Relaxed surfaces of Hf4BiZr3O16 (P1)

Miller indices refer to the conventional cell with roughly a = 7.2 Å, b = 9.0 Å, c = 10.6 Å, alpha = 53.6°, beta = 90.0°, gamma = 89.7°. A slab's termination, or an adsorbate's site, needn't be the most stable one. Unless it was free, the lattice is the bulk crystal's, which may come from another functional.

A (032) slab (8 Bi, 32 Hf, 128 O and 24 Zr atoms), relaxed in r2SCAN with the first 84 atoms held:
192
Lattice="7.1882 0 0 0.0727 25.7648 0 0 0 26.3362" pbc="T T F"
O 0.969 2.905 10.815
O 4.613 22.191 10.834
O 6.229 4.986 10.888
O 0.735 8.74 10.862
O 1.011 15.818 10.935
O 4.303 2.24 10.953
O 4.307 15.057 10.987
O 6.427 17.968 11.049
O 0.759 21.473 10.976
O 2.888 24.421 11.025
O 2.851 11.503 11.101
Hf 2.605 9.494 11.535
O 6.366 0.89 11.56
Hf 6.163 3.025 11.606
O 2.956 7.426 11.552
O 6.397 13.755 11.625
Hf 6.197 15.89 11.556
Bi 4.547 19.068 11.633
O 2.824 20.22 11.579
Hf 2.608 22.388 11.587
Zr 4.548 6.168 11.656
Zr 0.893 12.573 11.724
Zr 0.947 25.533 11.662
Zr 4.384 0.095 11.801
Bi 0.905 6.464 11.766
Zr 4.365 12.986 11.773
Zr 0.834 19.363 11.788
Hf 6.337 22.596 11.813
Hf 2.691 3.234 11.905
Hf 6.329 9.645 11.854
Hf 2.735 16.1 11.916
O 2.51 1.027 12.303
O 5.969 7.556 12.341
O 6.141 20.264 12.303
O 2.501 13.886 12.359
O 1.011 23.58 12.443
O 4.574 17.161 12.63
O 4.548 4.25 12.651
O 0.982 10.643 12.653
O 5.139 11.272 12.693
O 1.565 17.723 12.73
O 5.15 24.161 12.694
O 1.529 4.658 12.853
O 6.801 2.78 13.523
O 3.256 9.216 13.499
O 6.777 15.714 13.483
O 3.166 22.137 13.548
O 4.593 0.931 13.742
O 4.574 13.698 13.825
O 1.003 20.176 13.806
O 0.696 0.246 13.854
O 0.972 7.324 13.926
O 4.336 19.512 13.944
O 6.263 22.258 13.88
O 4.268 6.564 13.979
O 6.388 9.474 14.04
O 0.72 12.979 13.967
O 2.849 15.928 14.017
O 2.812 3.009 14.092
Hf 2.566 1 14.527
Hf 6.158 7.396 14.547
O 2.99 24.698 14.543
O 6.358 5.261 14.617
Bi 4.508 10.575 14.624
O 2.785 11.726 14.57
Hf 2.569 13.895 14.578
O 6.4 18.162 14.551
Hf 6.197 20.296 14.598
Zr 4.582 23.44 14.647
Zr 0.854 4.08 14.716
Zr 0.908 17.04 14.654
Hf 6.29 1.151 14.845
Zr 4.326 4.493 14.764
Zr 0.795 10.869 14.78
Hf 6.298 14.102 14.804
Zr 4.417 17.366 14.793
Bi 0.938 23.736 14.757
Hf 2.696 7.607 14.908
Hf 2.725 20.506 14.897
O 6.102 11.77 15.295
O 2.543 18.298 15.294
O 6.003 24.827 15.333
O 2.462 5.392 15.351
O 0.972 15.086 15.434
O 3.231 0.443 7.585
O 6.924 6.92 7.599
O 3.387 13.324 7.664
O 6.996 19.72 7.66
O 4.556 4.911 7.924
O 1.036 11.345 7.933
O 4.585 17.74 7.938
O 1.027 24.223 7.924
O 6.452 0.763 8.023
O 4.471 10.713 8.04
O 0.89 17.154 8.026
O 0.875 4.218 8.109
O 2.879 7.286 8.078
O 6.481 13.684 8.064
O 2.88 20.131 8.129
O 4.461 23.566 8.08
Bi 4.548 1.67 8.637
O 2.85 2.918 8.608
Hf 2.716 5.157 8.637
O 6.45 9.35 8.618
Hf 6.372 11.44 8.629
Hf 2.747 18.052 8.607
Hf 6.358 24.377 8.604
Hf 6.312 5.368 8.719
Zr 0.957 8.108 8.682
Zr 4.558 14.464 8.735
O 2.891 15.789 8.674
O 6.455 22.182 8.673
Zr 0.84 2.183 8.843
Zr 4.417 8.647 8.836
Hf 2.799 11.716 8.776
Bi 0.879 15.058 8.819
Hf 6.353 18.209 8.759
Zr 0.952 20.965 8.792
Zr 4.4 21.585 8.842
Hf 2.76 24.641 8.82
O 6.099 2.993 9.27
O 2.571 9.533 9.331
O 6.151 15.931 9.354
O 2.527 22.396 9.356
O 1.033 6.301 9.6
O 5.151 19.766 9.72
O 4.681 25.63 9.714
O 1.487 0.449 9.77
O 5.113 6.912 9.753
O 4.681 12.714 9.762
O 1.596 13.317 9.833
O 1.075 19.143 9.76
O 3.257 17.692 10.542
O 6.825 24.174 10.514
O 3.117 4.867 10.599
O 6.869 11.282 10.566
O 4.623 9.398 10.805
O 0.989 2.176 15.706
O 5.155 2.839 15.737
O 4.587 8.576 15.679
O 5.044 15.605 15.725
O 4.622 21.453 15.65
O 1.499 9.218 15.77
O 1.547 21.911 15.896
O 3.283 0.784 16.447
O 6.818 7.284 16.499
O 6.862 20.032 16.497
O 2.984 13.726 16.612
O 4.609 18.107 16.724
O 0.612 4.62 16.775
O 0.955 11.622 16.795
O 0.738 17.378 16.787
O 4.25 23.693 16.826
O 4.49 5.18 16.911
O 4.33 10.908 16.878
O 6.378 13.805 16.879
O 2.784 7.458 17.013
O 2.872 20.184 16.995
O 6.369 0.971 17.09
O 1.005 24.475 17.114
Hf 2.37 5.429 17.448
Hf 6.086 11.809 17.447
Hf 2.483 18.226 17.414
Hf 6.061 24.604 17.443
Zr 0.95 8.532 17.673
Zr 4.385 8.779 17.741
Zr 4.708 15.025 17.682
Zr 4.427 21.574 17.742
Bi 4.645 2.236 17.797
Zr 0.815 2.463 17.784
Hf 6.249 5.683 17.813
Bi 1.066 15.027 17.789
Hf 6.305 18.508 17.811
Zr 1.044 21.324 17.757
Hf 2.807 25.186 17.784
Hf 2.683 12.038 17.854
O 6.415 9.772 18.021
O 3.024 16.269 18.013
O 6.408 22.542 17.98
O 2.515 3.585 18.192
O 2.599 9.727 18.423
O 5.973 16.34 18.425
O 4.657 12.914 18.503
O 6.405 3.595 18.562
O 0.958 6.587 18.559
O 1.045 19.274 18.562
O 2.677 22.207 18.585
O 1.702 0.911 18.657
O 5.144 7.202 18.661
O 5.213 19.941 18.672
O 4.674 25.419 18.672
O 1.588 13.162 18.962

A (032) slab (8 Bi, 32 Hf, 128 O and 24 Zr atoms), relaxed in r2SCAN with the first 78 atoms held:
192
Lattice="7.1882 0 0 0.0727 25.7648 0 0 0 26.9495" pbc="T T F"
O 6.41 0.606 11.543
O 3 7.142 11.535
Hf 2.649 9.209 11.519
Hf 6.241 15.605 11.539
Hf 6.207 2.74 11.59
Zr 4.592 5.884 11.639
O 6.441 13.47 11.609
Bi 4.591 18.784 11.616
O 2.868 19.935 11.562
Hf 2.652 22.104 11.57
Zr 0.991 25.249 11.646
Bi 0.949 6.18 11.75
Zr 0.937 12.289 11.708
Hf 6.373 9.36 11.837
Zr 4.409 12.702 11.756
Zr 0.879 19.078 11.772
Hf 6.381 22.311 11.796
Zr 4.501 25.575 11.785
Hf 2.736 2.95 11.889
Hf 2.779 15.816 11.9
O 2.554 0.742 12.286
O 6.014 7.271 12.325
O 2.545 13.601 12.343
O 6.185 19.979 12.287
O 1.055 23.295 12.426
O 4.592 3.965 12.635
O 1.027 10.358 12.637
O 4.618 16.876 12.614
O 5.183 10.987 12.676
O 1.609 17.438 12.714
O 5.194 23.876 12.677
O 1.573 4.374 12.837
O 6.845 2.496 13.507
O 3.3 8.932 13.483
O 6.821 15.429 13.467
O 3.21 21.852 13.531
O 4.638 0.646 13.726
O 4.618 13.413 13.809
O 1.047 19.892 13.79
O 0.813 25.727 13.837
O 1.016 7.04 13.91
O 4.381 19.227 13.928
O 6.307 21.973 13.863
O 4.312 6.279 13.962
O 6.432 9.19 14.024
O 0.765 12.695 13.951
O 2.893 15.643 14
O 2.857 2.725 14.076
Hf 2.61 0.716 14.51
Hf 6.202 7.112 14.531
O 6.444 17.877 14.535
O 3.034 24.413 14.527
O 6.402 4.977 14.6
Bi 4.552 10.29 14.608
O 2.829 11.442 14.554
Hf 2.613 13.61 14.562
Zr 0.952 16.755 14.637
Hf 6.241 20.012 14.581
Zr 4.626 23.155 14.631
Zr 0.898 3.795 14.699
Zr 4.37 4.208 14.748
Bi 0.983 23.451 14.741
Hf 6.334 0.867 14.829
Zr 0.84 10.585 14.763
Hf 6.342 13.818 14.788
Zr 4.462 17.082 14.776
Hf 2.74 7.322 14.891
Hf 2.769 20.221 14.88
O 2.506 5.108 15.334
O 6.146 11.486 15.278
O 2.588 18.014 15.278
O 6.047 24.542 15.316
O 1.016 14.802 15.418
O 0.988 1.865 15.629
O 4.579 8.383 15.605
O 4.626 21.237 15.626
O 5.144 2.494 15.668
O 5.155 15.383 15.669
O 3.211 0.203 7.561
O 3.191 13.022 7.745
O 7.005 19.566 7.66
O 6.215 13.218 7.846
O 4.717 17.634 7.819
O 4.6 4.718 7.897
O 1.056 23.987 7.902
O 6.482 0.56 8.008
O 1.026 17.044 7.976
O 4.489 23.311 8.049
O 0.896 3.957 8.068
O 2.903 7.096 8.063
O 6.423 8.226 8.08
O 0.965 10.535 8.103
O 2.931 19.932 8.121
O 4.719 10.375 8.198
Bi 4.563 1.382 8.59
O 2.901 2.692 8.585
Hf 2.716 4.951 8.604
Hf 6.39 11.416 8.639
Bi 1.031 14.838 8.573
O 3.131 15.642 8.618
Hf 2.894 17.772 8.571
Hf 6.393 24.057 8.605
Zr 1.116 8.179 8.696
Zr 4.61 14.239 8.697
Hf 6.459 17.936 8.709
O 6.489 21.967 8.731
Zr 0.901 1.88 8.828
Zr 4.539 8.296 8.82
Zr 1.003 20.678 8.767
Zr 4.437 21.294 8.843
Hf 2.8 24.331 8.814
Hf 6.318 4.892 8.887
Hf 2.774 11.471 8.864
O 0.822 6.175 9.224
O 6.131 2.77 9.262
O 6.148 15.647 9.282
O 2.717 9.291 9.4
O 2.572 22.172 9.355
O 1.53 0.184 9.748
O 1.348 12.732 9.749
O 5.185 19.503 9.722
O 4.705 25.371 9.683
O 5.111 6.493 9.753
O 4.621 12.477 9.766
O 1.112 18.906 9.761
O 3.309 17.428 10.545
O 6.856 23.927 10.519
O 3.053 4.636 10.559
O 6.768 10.948 10.595
O 1.005 2.599 10.794
O 0.782 8.486 10.805
O 4.714 9.025 10.791
O 1.095 15.456 10.842
O 6.328 4.688 10.942
O 4.633 21.892 10.856
O 4.354 1.99 10.97
O 4.368 14.79 11.022
O 6.461 17.662 11.028
O 0.811 21.204 10.999
O 2.925 24.157 11.02
O 2.88 11.244 11.141
O 1.531 8.921 15.753
O 1.633 21.621 15.912
O 3.256 0.543 16.445
O 6.804 7.03 16.487
O 6.97 19.696 16.453
O 3.089 13.437 16.571
O 0.644 4.346 16.746
O 4.651 17.82 16.746
O 4.374 10.634 16.833
O 0.999 11.334 16.778
O 0.789 17.07 16.781
O 4.535 4.884 16.883
O 6.413 13.522 16.862
O 4.253 23.476 16.855
O 2.852 7.173 16.98
O 2.958 19.889 17.02
O 6.396 0.723 17.074
O 0.996 24.241 17.147
Hf 2.411 5.145 17.426
Hf 6.131 11.524 17.431
Hf 2.554 17.902 17.39
O 6.524 22.154 17.515
Hf 6.066 24.427 17.456
Zr 4.745 14.736 17.635
Zr 0.822 2.197 17.749
Zr 0.997 8.261 17.652
Zr 4.43 8.492 17.718
Zr 4.464 21.355 17.749
Bi 4.627 1.938 17.784
Hf 6.278 5.389 17.808
Hf 2.735 11.793 17.82
Bi 1.039 14.789 17.775
Hf 6.366 18.24 17.763
Zr 1.216 20.924 17.761
Hf 2.797 24.939 17.782
O 6.451 9.489 18.008
O 3.074 15.967 17.99
O 2.534 3.31 18.167
O 2.661 9.425 18.401
O 6.042 16.013 18.399
O 1.001 6.32 18.516
O 4.704 12.623 18.49
O 6.449 3.347 18.552
O 1.143 18.932 18.563
O 5.363 19.744 18.616
O 2.702 21.921 18.629
O 4.65 25.346 18.635
O 1.692 0.675 18.659
O 5.162 6.91 18.65
O 6.028 22.715 18.795
O 1.624 12.898 18.918

A (-212) slab (8 Bi, 32 Hf, 128 O and 24 Zr atoms), relaxed in r2SCAN with the first 84 atoms held:
192
Lattice="12.8294 0 0 0.0104 14.5113 0 0 0 26.1553" pbc="T T F"
O 12.307 8.216 10.803
O 12.245 0.755 10.852
O 5.779 4.446 10.863
O 5.8 11.668 10.865
Hf 1.633 1.035 11.309
Hf 8.06 4.62 11.278
Hf 1.587 8.255 11.303
Hf 8.031 11.844 11.304
Zr 11.307 2.614 11.368
Bi 4.924 6.348 11.397
Zr 11.298 9.965 11.398
Zr 4.952 13.575 11.428
Zr 4.543 2.779 11.522
Zr 4.524 10.063 11.471
Zr 11.004 13.641 11.484
Hf 7.825 0.931 11.583
O 5.678 1.085 11.602
Hf 1.397 4.462 11.598
O 12.158 4.48 11.594
Bi 11.08 6.395 11.558
Hf 7.874 8.114 11.587
O 5.702 8.338 11.62
Hf 1.412 11.699 11.6
O 12.096 11.94 11.638
O 7.061 13.547 12.03
O 9.887 0.994 12.131
O 3.441 11.883 12.123
O 3.425 4.692 12.169
O 9.849 8.428 12.174
O 0.599 2.532 12.296
O 7.607 2.935 12.296
O 7.004 6.216 12.26
O 1.157 6.499 12.279
O 0.615 9.87 12.289
O 7.662 10.129 12.335
O 1.282 13.774 12.351
O 3.197 8.775 12.631
O 9.6 12.439 12.646
O 3.183 1.653 12.703
O 9.521 5.102 12.703
O 11.014 2.842 13.506
O 5.222 3.439 13.452
O 4.687 6.48 13.481
O 11.055 10.158 13.536
O 5.206 10.63 13.46
O 4.48 13.803 13.462
O 11.631 14.31 13.458
O 11.671 7.128 13.63
O 7.902 0.979 13.779
O 1.395 4.431 13.841
O 7.85 8.03 13.828
O 1.385 11.72 13.839
Hf 10.012 1.018 14.279
Hf 3.626 4.608 14.28
Hf 10.068 8.31 14.284
Zr 6.913 9.889 14.343
Hf 3.666 11.895 14.253
Zr 6.893 2.728 14.374
Zr 0.119 2.826 14.447
Zr 0.547 6.338 14.403
Bi 0.53 13.623 14.373
Zr 6.599 6.405 14.46
Zr 0.148 10.054 14.498
Bi 6.685 13.67 14.534
Hf 3.469 0.878 14.563
O 1.297 1.101 14.596
Hf 9.837 4.462 14.576
O 7.691 4.704 14.614
Hf 3.43 8.206 14.559
O 1.283 8.36 14.578
Hf 9.832 11.737 14.573
O 7.764 11.755 14.57
O 2.656 6.311 15.006
O 5.445 1.191 15.15
O 11.865 4.646 15.099
O 5.492 8.269 15.107
O 11.86 11.967 15.145
O 2.61 13.491 15.236
O 9.039 2.634 15.265
O 3.257 2.893 15.311
O 9.707 6.537 15.327
O 9.034 9.807 15.272
O 3.212 10.21 15.272
O 9.592 13.774 15.255
O 7.324 0.15 7.329
O 1.233 3.553 7.463
O 7.642 7.099 7.518
O 1.136 10.678 7.535
O 0.172 13.781 7.505
O 3.903 1.265 7.637
O 6.804 3.011 7.625
O 0.647 6.57 7.573
O 6.929 10.12 7.58
O 9.935 4.494 7.711
O 3.572 8.149 7.65
O 10.447 11.39 7.661
O 3.91 11.624 7.992
O 10.214 1.279 8.226
O 3.767 4.77 8.168
O 10.199 8.375 8.213
Hf 12.461 11.865 8.303
Bi 9.086 13.759 8.252
Hf 5.95 1.034 8.372
Zr 2.811 2.77 8.435
Hf 12.649 4.596 8.408
Zr 2.534 6.568 8.412
Hf 6.302 8.302 8.387
Zr 2.78 9.933 8.385
Bi 2.595 13.743 8.441
Zr 8.839 2.93 8.481
Zr 9.242 6.312 8.45
Zr 9.1 10.199 8.487
Hf 12.185 0.679 8.728
Hf 5.77 4.4 8.734
Hf 12.249 8.072 8.716
Hf 5.804 11.537 8.742
O 1.409 1.082 9.127
O 11.393 6.245 9.058
O 7.795 4.702 9.2
O 1.443 8.288 9.21
O 7.828 11.875 9.179
O 5.502 13.677 9.213
O 12.12 2.883 9.333
O 5.646 6.53 9.323
O 4.902 2.691 9.418
O 4.988 9.731 9.382
O 12.08 10.144 9.386
O 11.406 13.409 9.403
O 7.566 1.578 9.656
O 1.248 5.172 9.681
O 7.694 8.835 9.692
O 1.228 12.431 9.689
O 9.595 3.352 10.413
O 8.899 6.557 10.445
O 3.184 7.033 10.421
O 9.637 10.667 10.42
O 9.044 13.826 10.447
O 2.568 2.893 10.517
O 2.599 10.141 10.477
O 3.251 14.36 10.512
O 11.618 1.517 15.588
O 5.191 5.194 15.566
O 11.622 8.854 15.648
O 5.123 12.353 15.633
O 6.667 3.022 16.406
O 0.816 3.416 16.371
O 0.289 6.565 16.424
O 7.25 7.059 16.392
O 6.62 10.163 16.368
O 0.819 10.664 16.402
O 0.238 13.8 16.403
O 7.316 14.486 16.545
O 3.431 0.841 16.798
O 9.869 4.441 16.843
O 3.363 8.094 16.78
O 9.862 11.719 16.8
Zr 2.538 2.66 17.264
Hf 12.099 4.596 17.328
Zr 2.58 10.056 17.288
Zr 9.036 13.608 17.296
Hf 5.674 1.097 17.378
Zr 8.445 2.802 17.431
Bi 9.018 6.374 17.353
Hf 5.712 8.324 17.392
Zr 8.379 10.162 17.384
Hf 12.078 11.931 17.354
Zr 2.066 13.736 17.438
Hf 11.853 1.041 17.518
O 9.673 1.13 17.535
Hf 5.484 4.703 17.496
O 3.238 4.818 17.473
Hf 5.425 11.938 17.546
Bi 2.046 6.528 17.595
Hf 11.847 8.341 17.551
O 9.689 8.425 17.61
O 3.228 12.005 17.572
O 1.174 1.146 18.014
O 4.551 2.882 18.009
O 4.601 10.008 18.028
O 7.565 12.054 17.976
O 11.054 13.658 18.039
O 7.61 4.817 18.096
O 11.08 6.387 18.078
O 11.674 2.894 18.226
O 5.223 6.547 18.192
O 1.173 8.43 18.159
O 5.21 13.814 18.175
O 11.671 10.162 18.252
O 7.231 8.948 18.492
O 0.787 12.617 18.473
O 7.151 1.823 18.561
O 0.768 5.233 18.605

A (212) slab (8 Bi, 32 Hf, 128 O and 24 Zr atoms), relaxed in r2SCAN with the first 77 atoms held:
192
Lattice="12.8235 0 0 -0.0829 14.5111 0 0 0 26.8139" pbc="T T F"
O 1.827 2.597 11.213
O 2.395 5.639 11.189
O 8.165 6.295 11.245
O 1.739 9.917 11.205
O 8.179 13.372 11.221
O 4.756 0.996 11.553
O 11.398 4.674 11.623
O 4.947 8.328 11.591
O 11.367 12.012 11.616
Zr 0.8 4.504 12.011
Zr 7.141 8.152 12.033
Zr 0.72 11.731 11.97
Bi 7.221 0.887 12.136
Hf 10.473 2.839 12.106
Hf 4.011 6.424 12.146
O 11.167 8.043 12.125
Hf 10.433 10.076 12.095
Hf 3.982 13.607 12.104
Hf 3.711 2.692 12.185
O 4.796 4.413 12.227
Hf 10.112 6.281 12.159
Hf 3.633 9.915 12.206
O 4.737 11.607 12.166
Hf 10.057 13.501 12.209
O 11.231 0.769 12.262
Bi 0.563 0.933 12.316
Zr 6.937 4.667 12.278
Zr 0.541 8.217 12.348
Zr 6.929 11.827 12.276
O 2.607 8.001 12.667
O 9.032 4.451 12.802
O 9.006 11.646 12.846
O 2.587 0.812 12.871
O 12.562 2.83 12.913
O 12.516 10.119 12.928
O 6.099 6.52 12.958
O 5.992 13.57 12.993
O 0.442 6.195 13.096
O 6.868 9.851 13.105
O 0.41 13.453 13.12
O 6.842 2.799 13.152
O 8.745 7.492 13.348
O 2.316 11.172 13.342
O 2.342 3.852 13.359
O 8.929 0.164 13.455
O 4.377 2.099 14.14
O 10.748 5.764 14.147
O 4.415 9.437 14.093
O 10.205 2.653 14.183
O 3.822 6.108 14.198
O 10.211 9.843 14.19
O 10.779 12.886 14.166
O 3.725 13.541 14.222
O 0.316 8.242 14.53
O 0.59 1.063 14.568
O 7.01 4.747 14.593
O 6.958 11.92 14.6
Zr 9.187 4.466 14.947
Zr 2.784 0.887 15.01
Zr 9.183 11.75 14.988
O 6.81 0.779 15.102
Hf 6.076 2.812 15.073
O 0.38 4.342 15.143
Hf 12.448 6.342 15.081
Bi 2.781 8.133 15.113
Hf 6.033 10.086 15.083
Hf 5.672 13.528 15.137
Hf 12.394 13.67 15.124
Hf 12.099 2.651 15.184
Hf 5.699 6.236 15.186
O 6.791 8.015 15.24
Hf 12.095 9.938 15.162
O 0.356 11.66 15.204
Zr 9.008 0.952 15.326
Zr 2.572 4.563 15.254
Bi 8.946 8.179 15.294
Zr 2.497 11.913 15.256
O 5.489 13.693 7.817
O 0.454 9.556 8.123
O 6.346 10.267 8.114
O 6.771 13.053 8.142
O 0.387 2.022 8.248
O 6.272 2.689 8.253
O 6.801 5.71 8.316
O 12.624 5.946 8.293
O 8.959 8.347 8.338
O 12.482 13.51 8.337
O 2.765 4.558 8.449
O 9.479 0.977 8.47
O 2.799 11.942 8.466
O 9.483 4.088 8.723
O 9.237 11.784 8.836
O 2.914 0.664 8.883
Bi 11.763 8.239 8.863
Zr 11.706 0.957 9.028
O 2.6 7.949 8.963
Zr 5.215 11.757 8.968
Zr 5.427 4.4 9.088
Hf 8.177 2.587 9.166
Hf 2.015 2.808 9.183
Hf 8.308 6.665 9.199
Bi 4.875 8.109 9.178
Hf 8.042 9.986 9.18
Hf 1.981 10.126 9.186
Hf 1.645 13.477 9.197
Hf 8.444 13.787 9.236
Hf 1.648 6.132 9.259
Zr 5.003 0.861 9.385
Zr 11.371 4.677 9.386
Zr 11.332 12.03 9.431
O 7.098 0.722 9.653
O 4.052 10.13 9.849
O 4.122 2.799 9.909
O 0.604 4.311 9.949
O 10.317 6.342 9.944
O 7.014 8.154 9.931
O 0.552 11.704 9.883
O 11.153 10.056 10.042
O 11.346 2.579 10.146
O 10.448 13.794 10.061
O 4.796 6.091 10.153
O 4.863 13.437 10.224
O 0.403 0.248 10.382
O 6.919 3.877 10.391
O 0.353 7.471 10.403
O 6.75 11.238 10.357
O 8.889 2.171 11.063
O 2.274 13.048 11.117
O 8.745 9.465 11.152
O 11.062 0.728 15.742
O 4.654 4.325 15.835
O 8.117 10.078 15.833
O 4.595 11.688 15.768
O 8.203 2.827 15.897
O 10.967 8.059 15.865
O 1.675 13.77 15.947
O 8.788 6.228 16.033
O 1.644 6.287 15.95
O 8.755 13.452 16.035
O 2.343 2.544 16.076
O 2.307 10.035 16.073
O 4.353 0.312 16.31
O 10.742 3.969 16.259
O 10.745 11.181 16.287
O 4.499 7.493 16.379
O 12.682 2.302 17.072
O 6.023 2.443 17.109
O 6.359 5.731 17.136
O 12.177 6.16 17.099
O 12.748 9.402 17.095
O 5.777 9.853 17.088
O 6.282 13.106 17.12
O 12.253 13.409 17.186
O 8.976 0.931 17.521
O 8.922 8.343 17.538
O 2.596 11.937 17.512
O 2.608 4.597 17.644
Hf 1.595 2.758 18.019
O 8.7 4.556 17.959
Hf 8.086 6.501 18.007
O 2.351 7.958 18.032
Hf 1.725 10.01 17.994
O 8.729 11.52 18.028
Zr 4.8 11.685 18.028
Hf 1.265 13.374 18.024
Hf 8.123 13.49 17.991
Hf 7.89 2.759 18.139
Zr 4.926 4.449 18.099
Hf 1.165 6.188 18.059
Hf 7.498 9.88 18.104
Bi 4.979 0.829 18.241
Bi 11.123 0.907 18.216
Zr 10.929 4.564 18.192
Zr 11.289 8.103 18.161
Zr 11.012 11.645 18.237
Zr 4.567 8.014 18.303
O 1.45 0.763 18.632
O 3.759 2.476 18.625
O 0.267 4.311 18.761
O 10.116 6.389 18.798
O 6.719 8.01 18.804
O 3.719 9.96 18.759
O 0.402 11.632 18.804
O 6.938 0.639 18.914
O 10.162 2.801 18.922
O 10.066 13.406 18.89
O 4.075 13.568 18.865
O 4.402 6.172 19.019
O 10.798 9.853 19.028
O 6.453 3.729 19.188
O 0.009 7.429 19.184
O 6.341 11.178 19.166

A (011) slab (4 Bi, 16 Hf, 64 O and 12 Zr atoms), relaxed in r2SCAN with the first 57 atoms held:
96
Lattice="7.1882 0 0 -0.039 9.0049 0 0 0 33.0238" pbc="T T F"
O 2.554 1.229 11.825
O 6.235 6.03 11.844
Hf 6.168 8.118 11.818
O 3.137 6.034 12.197
O 5.122 3.841 12.331
O 6.41 1.111 12.571
Zr 4.428 1.942 12.608
O 0.974 7.968 12.605
O 4.308 8.641 12.696
Zr 0.919 2.203 12.847
O 0.983 4.305 12.76
Hf 6.309 5.024 13.681
O 2.859 3.041 13.818
Hf 2.579 5.145 13.963
O 6.112 7.387 13.994
O 1.576 0.92 14.435
O 6.788 3.065 14.392
O 4.585 1.417 14.716
O 4.584 5.08 14.739
O 2.795 7.187 14.691
O 0.731 5.805 14.844
Zr 0.806 8.066 14.778
Bi 4.518 8.292 15.023
Hf 2.746 2.18 15.742
O 6.437 0.131 15.94
O 2.511 4.416 16.059
Hf 6.207 2.259 16.151
O 3.306 0.194 16.535
O 5.15 6.992 16.613
O 1.021 2.121 16.761
O 6.407 4.296 16.795
Zr 4.375 5.07 16.912
O 0.993 7.573 16.859
O 4.317 2.855 16.964
Zr 0.904 5.443 17.094
Hf 6.339 8.249 17.945
O 2.862 6.246 18.038
O 6.019 1.376 18.179
Hf 2.616 8.285 18.296
O 1.579 4.279 18.659
O 6.85 6.273 18.651
O 3.005 1.235 18.967
O 4.597 4.597 18.985
Bi 0.954 2.214 19.084
O 4.643 8.09 19.059
O 0.746 8.773 19.181
Zr 4.598 2.457 19.287
Hf 2.741 5.307 20.026
O 6.279 3.317 20.403
Hf 6.213 5.405 20.378
O 2.559 7.521 20.384
O 3.181 3.32 20.757
O 5.166 1.128 20.89
O 6.416 7.403 21.131
O 1.018 5.255 21.164
Zr 4.433 8.234 21.167
O 4.352 5.928 21.255
O 3.04 7.792 7.467
O 6.651 7.719 7.75
O 5.103 1.234 8.002
Zr 1.322 8.298 8.341
Zr 4.811 8.287 8.404
O 1.08 1.386 8.5
Hf 6.273 2 9.372
O 6.03 4.164 9.521
O 3.043 0.05 9.682
Hf 2.536 2.01 9.878
O 2.914 4.079 9.899
O 1.37 7.143 10.037
O 6.338 0.067 10.071
O 4.517 7.049 10.218
O 4.577 2.092 10.546
Bi 0.81 4.979 10.537
O 0.728 2.584 10.746
Zr 4.575 5.021 10.687
Hf 2.714 7.946 11.444
O 1.075 1.532 21.284
Zr 0.941 8.498 21.493
Hf 6.336 2.325 22.301
Hf 2.699 2.453 22.491
O 6.158 4.632 22.546
O 2.899 0.343 22.641
O 6.794 0.394 23.01
O 1.499 7.191 23.043
O 4.604 2.525 23.229
O 2.838 4.483 23.208
O 4.661 7.587 23.17
O 0.865 3.093 23.318
Zr 0.882 5.272 23.265
Bi 4.577 5.554 23.576
O 6.525 6.189 24.531
Hf 2.96 8.253 24.517
Hf 6.455 8.279 24.62
O 3.29 6.314 25.028
O 1.144 8.627 25.315
O 4.725 8.869 25.374
